Relaxed structures: Ta2Nb4Si5

In Ta2Nb4Si5, one Ta atom in 8 was replaced by Zr, Hf or W. All runs used one cell of 44 atoms, in which the atoms and the lattice relaxed.

Ta2Nb4Si5 (C2/c), relaxed in r2SCAN:
{"group": "C2/c", "cell": {"a": 9.463, "b": 16.756, "c": 5.207, "beta": 123.39}, "sites": [["Nb", "8f", 0.1188, 0.1448, 0.619], ["Nb", "8f", 0.247, 0.4362, 0.7472], ["Si", "4e", 0, 0.0001, 0.25], ["Si", "8f", 0.0859, 0.4373, 0.0859], ["Si", "8f", 0.2026, 0.2138, 0.2026], ["Ta", "4e", 0, 0.3099, 0.75], ["Ta", "4e", 0, 0.3099, 0.25]]}

Ta2Nb4Si5 (C2/c), relaxed in PBEsol:
{"group": "C2/c", "cell": {"a": 9.41, "b": 16.697, "c": 5.184, "beta": 123.43}, "sites": [["Nb", "8f", 0.1181, 0.1445, 0.6183], ["Nb", "8f", 0.2469, 0.436, 0.7471], ["Si", "4e", 0, 0.0001, 0.25], ["Si", "8f", 0.0872, 0.437, 0.0871], ["Si", "8f", 0.2023, 0.2137, 0.2023], ["Ta", "4e", 0, 0.3099, 0.75], ["Ta", "4e", 0, 0.3099, 0.25]]}

Zr substituting for Ta in Ta2Nb4Si5 (C2/c), 1 in 8, relaxed in r2SCAN:
44
Lattice="7.9108 0 -5.2234 7.9156 0 5.2305 3.9578 -8.3914 2.6153" pbc="T T T"
Si 7.906 -0.004 -3.917
Nb 10.922 -5.968 -2.632
Si 9.513 -3.595 -2.607
Nb 6.973 -2.429 -2.6
Nb 9.911 -1.072 -2.614
Ta 7.913 -5.214 -1.303
Ta 11.872 -3.176 -1.323
Si 7.913 0 -1.303
Si 10.254 -4.814 -0.09
Si 14.239 -3.582 -0.06
Si 7.238 -7.335 0.019
Nb 9.871 -7.318 0.014
Si 15.147 -7.34 0.024
Nb 12.803 -5.987 -0.027
Si 6.312 -3.595 0.001
Nb 8.852 -2.429 -0.006
Nb 5.914 -1.072 0.008
Nb 13.826 -1.065 -0.003
Si 3.278 -1.047 0.017
Si 11.185 -1.038 -0.012
Ta 7.938 -5.188 1.308
Ta 15.803 -5.188 1.316
Ta 3.957 -3.195 1.309
Zr 11.87 -3.22 1.312
Si 7.919 -0.004 1.311
Nb 5.958 -7.316 2.622
Si 8.594 -7.34 2.6
Nb 13.869 -7.318 2.61
Si 16.503 -7.335 2.605
Si 5.574 -4.797 2.611
Nb 6.974 -2.42 2.604
Nb 9.915 -1.065 2.627
Si 4.637 -1.047 2.6
Si 12.555 -1.038 2.636
Nb 10.938 -5.987 2.651
Si 13.487 -4.814 2.714
Si 9.502 -3.582 2.684
Ta 7.915 -5.219 3.924
Ta 11.868 -3.176 3.947
Si 7.915 0 3.924
Nb 9.872 -7.316 5.226
Si 10.256 -4.797 5.236
Nb 8.856 -2.42 5.244
Nb 12.819 -5.968 5.256

Zr substituting for Ta in Ta2Nb4Si5 (C2/c), 1 in 8, relaxed in PBEsol:
44
Lattice="7.8631 0 -5.1979 7.8674 0 5.2045 3.9337 -8.3605 2.6023" pbc="T T T"
Si 7.859 -0.003 -3.898
Nb 10.863 -5.953 -2.615
Si 9.454 -3.578 -2.597
Nb 6.937 -2.413 -2.59
Nb 9.852 -1.07 -2.602
Ta 7.865 -5.191 -1.297
Ta 11.8 -3.167 -1.314
Si 7.865 -0.002 -1.297
Si 10.195 -4.796 -0.077
Si 14.153 -3.568 -0.051
Si 7.184 -7.304 0.014
Nb 9.811 -7.288 0.012
Si 15.046 -7.309 0.02
Nb 12.72 -5.968 -0.02
Si 6.276 -3.578 0.003
Nb 8.793 -2.413 -0.004
Nb 5.878 -1.07 0.008
Nb 13.742 -1.065 -0.003
Si 3.248 -1.048 0.014
Si 11.108 -1.04 -0.011
Ta 7.888 -5.171 1.302
Ta 15.709 -5.171 1.308
Ta 3.933 -3.183 1.302
Zr 11.798 -3.205 1.305
Si 7.87 -0.003 1.304
Nb 5.923 -7.286 2.607
Si 8.551 -7.309 2.591
Nb 13.786 -7.288 2.598
Si 16.413 -7.304 2.596
Nb 10.877 -5.968 2.631
Si 5.536 -4.782 2.598
Nb 6.938 -2.407 2.593
Nb 9.855 -1.065 2.613
Si 4.618 -1.048 2.59
Si 12.489 -1.04 2.621
Si 13.402 -4.796 2.687
Si 9.443 -3.568 2.661
Ta 7.867 -5.197 3.904
Ta 11.797 -3.167 3.925
Si 7.867 0 3.904
Nb 9.811 -7.286 5.201
Nb 12.734 -5.953 5.226
Si 10.198 -4.782 5.211
Nb 8.795 -2.407 5.216

Hf substituting for Ta in Ta2Nb4Si5 (C2/c), 1 in 8, relaxed in r2SCAN:
44
Lattice="7.908 0 -5.2185 7.9122 0 5.2248 3.9561 -8.3869 2.6124" pbc="T T T"
Si 7.905 -0.001 -3.913
Nb 10.919 -5.965 -2.624
Si 9.511 -3.591 -2.604
Nb 6.969 -2.426 -2.603
Nb 9.908 -1.071 -2.611
Ta 7.91 -5.209 -1.302
Ta 11.866 -3.176 -1.319
Si 7.91 -0.001 -1.302
Si 10.253 -4.807 -0.066
Si 7.234 -7.333 0.015
Nb 9.866 -7.314 0.012
Si 15.141 -7.335 0.019
Nb 12.798 -5.975 -0.015
Si 6.308 -3.591 0
Si 14.226 -3.583 -0.042
Nb 8.85 -2.426 -0.002
Nb 5.911 -1.071 0.006
Nb 13.82 -1.068 0.001
Si 3.277 -1.047 0.013
Si 11.182 -1.042 0.001
Ta 7.928 -5.189 1.307
Ta 15.803 -5.189 1.313
Ta 3.956 -3.193 1.307
Hf 11.866 -3.212 1.31
Si 7.914 -0.001 1.308
Nb 5.955 -7.312 2.616
Si 8.59 -7.335 2.601
Nb 13.865 -7.314 2.608
Si 16.497 -7.333 2.605
Nb 10.933 -5.975 2.635
Si 5.568 -4.795 2.61
Nb 6.97 -2.422 2.604
Nb 9.911 -1.068 2.619
Si 4.635 -1.047 2.601
Si 12.549 -1.042 2.619
Si 13.479 -4.807 2.686
Si 9.505 -3.583 2.663
Ta 7.912 -5.211 3.919
Ta 11.865 -3.176 3.94
Si 7.912 -0.002 3.919
Nb 9.868 -7.312 5.222
Nb 12.812 -5.965 5.244
Si 10.255 -4.795 5.228
Nb 8.853 -2.422 5.235

Hf substituting for Ta in Ta2Nb4Si5 (C2/c), 1 in 8, relaxed in PBEsol:
44
Lattice="7.8602 0 -5.1941 7.8644 0 5.2005 3.9322 -8.3566 2.6002" pbc="T T T"
Si 7.857 -0.001 -3.895
Nb 10.86 -5.949 -2.609
Si 9.451 -3.576 -2.595
Nb 6.932 -2.412 -2.591
Nb 9.849 -1.07 -2.599
Ta 7.862 -5.188 -1.296
Ta 11.795 -3.166 -1.312
Si 7.862 -0.002 -1.296
Si 10.193 -4.791 -0.058
Si 7.181 -7.302 0.012
Nb 9.806 -7.285 0.011
Si 15.04 -7.305 0.017
Nb 12.716 -5.958 -0.013
Si 6.273 -3.576 0.002
Si 14.142 -3.569 -0.037
Nb 8.792 -2.412 -0.001
Nb 5.875 -1.07 0.007
Nb 13.736 -1.067 0.001
Si 3.247 -1.048 0.011
Si 11.105 -1.043 0
Ta 7.879 -5.171 1.301
Ta 15.709 -5.171 1.307
Ta 3.932 -3.181 1.301
Hf 11.794 -3.199 1.304
Si 7.867 -0.001 1.302
Nb 5.92 -7.283 2.604
Si 8.548 -7.305 2.591
Nb 13.782 -7.285 2.597
Si 16.407 -7.302 2.596
Nb 10.872 -5.958 2.621
Si 5.532 -4.78 2.598
Si 9.446 -3.569 2.645
Nb 6.935 -2.409 2.592
Nb 9.852 -1.067 2.608
Si 4.617 -1.048 2.591
Si 12.483 -1.043 2.608
Si 13.395 -4.791 2.667
Ta 7.864 -5.191 3.901
Ta 11.793 -3.166 3.92
Si 7.864 -0.002 3.901
Nb 9.808 -7.283 5.199
Nb 12.728 -5.949 5.217
Si 10.196 -4.78 5.205
Nb 8.793 -2.409 5.21

W substituting for Ta in Ta2Nb4Si5 (C2/c), 1 in 8, relaxed in r2SCAN:
44
Lattice="7.8954 0 -5.2017 7.8912 0 5.1952 3.9456 -8.3657 2.5976" pbc="T T T"
Nb 10.905 -5.941 -2.594
Si 9.496 -3.575 -2.607
Nb 6.972 -2.414 -2.601
Nb 9.896 -1.068 -2.596
Si 11.846 -8.361 -1.302
Ta 7.894 -5.184 -1.303
Ta 11.84 -3.191 -1.291
Si 7.894 0 -1.303
Si 7.214 -7.317 -0.004
Nb 9.841 -7.3 -0.009
Si 15.109 -7.314 -0.014
Nb 12.783 -5.946 0.004
Si 10.25 -4.78 0.048
Si 6.292 -3.575 0.002
Si 14.176 -3.576 0.034
Nb 8.816 -2.414 -0.005
Si 3.267 -1.054 -0.009
Nb 5.892 -1.068 -0.009
Si 11.169 -1.063 0.01
Nb 13.793 -1.062 -0.006
Ta 7.889 -5.187 1.297
Ta 15.79 -5.187 1.293
Ta 3.946 -3.178 1.298
W 11.839 -3.17 1.295
Si 13.429 -4.78 2.541
Nb 5.945 -7.301 2.593
Si 8.57 -7.314 2.604
Nb 13.838 -7.3 2.598
Si 16.465 -7.317 2.594
Nb 10.896 -5.946 2.585
Si 5.539 -4.793 2.594
Si 9.503 -3.576 2.556
Nb 6.952 -2.429 2.607
Si 4.625 -1.054 2.605
Nb 9.886 -1.062 2.596
Si 12.51 -1.063 2.58
Si 11.833 -8.361 3.891
Ta 7.892 -5.172 3.896
Ta 11.839 -3.191 3.88
Nb 9.838 -7.301 5.199
Nb 12.774 -5.941 5.184
Si 10.244 -4.793 5.197
Nb 8.831 -2.429 5.184
Si 11.837 -8.364 6.493

W substituting for Ta in Ta2Nb4Si5 (C2/c), 1 in 8, relaxed in PBEsol:
44
Lattice="7.8496 0 -5.1777 7.8456 0 5.1716 3.9228 -8.3375 2.5858" pbc="T T T"
Nb 10.848 -5.927 -2.583
Si 9.439 -3.562 -2.593
Nb 6.935 -2.401 -2.589
Nb 9.839 -1.068 -2.585
Si 11.776 -8.333 -1.296
Ta 7.848 -5.166 -1.297
Ta 11.772 -3.179 -1.285
Si 7.848 0 -1.297
Si 7.162 -7.288 -0.003
Nb 9.783 -7.273 -0.008
Si 15.011 -7.285 -0.013
Nb 12.702 -5.93 0.004
Si 10.192 -4.767 0.043
Si 6.257 -3.562 -0.001
Si 14.097 -3.562 0.03
Nb 8.761 -2.401 -0.005
Si 3.238 -1.054 -0.007
Nb 5.858 -1.068 -0.008
Si 11.093 -1.063 0.01
Nb 13.712 -1.062 -0.006
Ta 7.843 -5.168 1.291
Ta 15.699 -5.168 1.287
Ta 3.923 -3.168 1.292
W 11.771 -3.162 1.289
Si 13.349 -4.767 2.535
Si 9.445 -3.562 2.549
Nb 5.911 -7.273 2.581
Si 8.53 -7.285 2.591
Nb 13.758 -7.273 2.586
Si 16.38 -7.288 2.581
Nb 10.84 -5.93 2.574
Si 5.505 -4.778 2.583
Nb 6.918 -2.414 2.593
Si 4.608 -1.054 2.592
Nb 9.83 -1.062 2.584
Si 12.448 -1.063 2.568
Si 11.765 -8.333 3.874
Ta 7.846 -5.156 3.878
Ta 11.77 -3.179 3.863
Si 7.846 0.001 3.878
Nb 9.781 -7.273 5.175
Nb 12.694 -5.927 5.161
Si 10.187 -4.778 5.173
Nb 8.774 -2.414 5.163
